Relaxed structures: P42/mnm TiO2(100) on Fm-3m HfO2(111)

4 cells of TiO2(100) on 5 of HfO2(111), with [001] along [1-21]; the film is strained by +4.3% and −2.9% in the plane and −0.4% along its normal. The learned potential PET-MAD placed the film on the substrate, for up to three pairs of terminations. DFT then relaxed up to 6 Å on each side of the interface, with the rest of the substrate held and the rest of the film rigid, and the same atoms of each slab alone.

The strained slab of P42/mnm TiO2(100) alone (64 O and 32 Ti atoms), relaxed in r2SCAN+rVV10:
96
Lattice="0 6.1702 0 -8.9059 -3.0851 0 0 0 32" pbc="T T F"
O -6.161 -0.245 7.11
O -1.708 -0.246 7.11
O -6.16 2.84 7.11
O -1.707 2.839 7.11
Ti -5.653 -1.788 8.019
Ti -5.652 1.297 8.019
Ti -1.2 1.295 8.019
Ti -1.2 4.38 8.019
O -4.469 -0.244 8.828
O -4.469 2.841 8.828
O -0.016 2.842 8.828
O -0.016 5.927 8.828
O -6.79 -1.787 9.421
O -6.789 1.298 9.421
O -2.336 1.298 9.421
O -2.337 4.383 9.421
Ti -7.814 -0.244 10.286
Ti -3.36 -0.243 10.285
Ti -7.813 2.841 10.285
Ti -3.361 2.842 10.286
O -8.607 -1.787 11.158
O -8.607 1.299 11.158
O -4.154 1.298 11.158
O -4.154 4.384 11.158
O -6.375 -0.244 11.687
O -1.922 -0.244 11.687
O -6.375 2.842 11.687
O -1.921 2.841 11.687
Ti -5.546 -1.791 12.573
Ti -5.546 1.294 12.573
Ti -1.093 1.294 12.573
Ti -1.093 4.379 12.573
O -4.677 -0.245 13.466
O -4.677 2.84 13.466
O -0.225 2.84 13.466
O -0.225 5.926 13.466
O -6.906 -1.784 13.965
O -6.906 1.301 13.965
O -2.453 1.301 13.965
O -2.453 4.387 13.965
Ti -7.772 -0.247 14.857
Ti -3.319 -0.247 14.857
Ti -7.772 2.838 14.857
Ti -3.319 2.838 14.857
O -8.642 -1.793 15.752
O -8.642 1.292 15.752
O -4.189 1.292 15.752
O -4.189 4.377 15.752
O -6.414 -0.253 16.248
O -1.961 -0.253 16.248
O -6.414 2.832 16.248
O -1.961 2.832 16.248
Ti -5.546 -1.791 17.142
Ti -5.546 1.294 17.142
Ti -1.093 1.294 17.142
Ti -1.093 4.379 17.142
O -4.677 -0.245 18.035
O -4.677 2.84 18.035
O -0.225 2.84 18.035
O -0.225 5.926 18.035
O -6.906 -1.784 18.534
O -6.906 1.301 18.534
O -2.453 1.301 18.534
O -2.453 4.387 18.534
Ti -7.772 -0.247 19.425
Ti -3.319 -0.247 19.425
Ti -7.772 2.838 19.425
Ti -3.319 2.838 19.425
O -8.586 -1.785 20.32
O -8.586 1.3 20.32
O -4.133 1.3 20.32
O -4.133 4.385 20.32
O -6.372 -0.243 20.843
O -1.919 -0.243 20.843
O -6.372 2.842 20.843
O -1.919 2.842 20.843
Ti -5.593 -1.786 21.712
Ti -5.593 1.299 21.712
Ti -1.14 1.299 21.712
Ti -1.14 4.384 21.712
O -4.562 -0.245 22.588
O -4.562 2.84 22.588
O -0.11 2.84 22.588
O -0.11 5.925 22.588
O -6.685 -1.783 23.179
O -6.685 1.302 23.179
O -2.232 1.302 23.179
O -2.232 4.387 23.179
Ti -7.878 -0.253 23.982
Ti -3.425 -0.253 23.982
Ti -7.878 2.832 23.982
Ti -3.425 2.832 23.982
O -8.384 -1.79 24.895
O -8.384 1.296 24.895
O -3.932 1.296 24.895
O -3.932 4.381 24.895
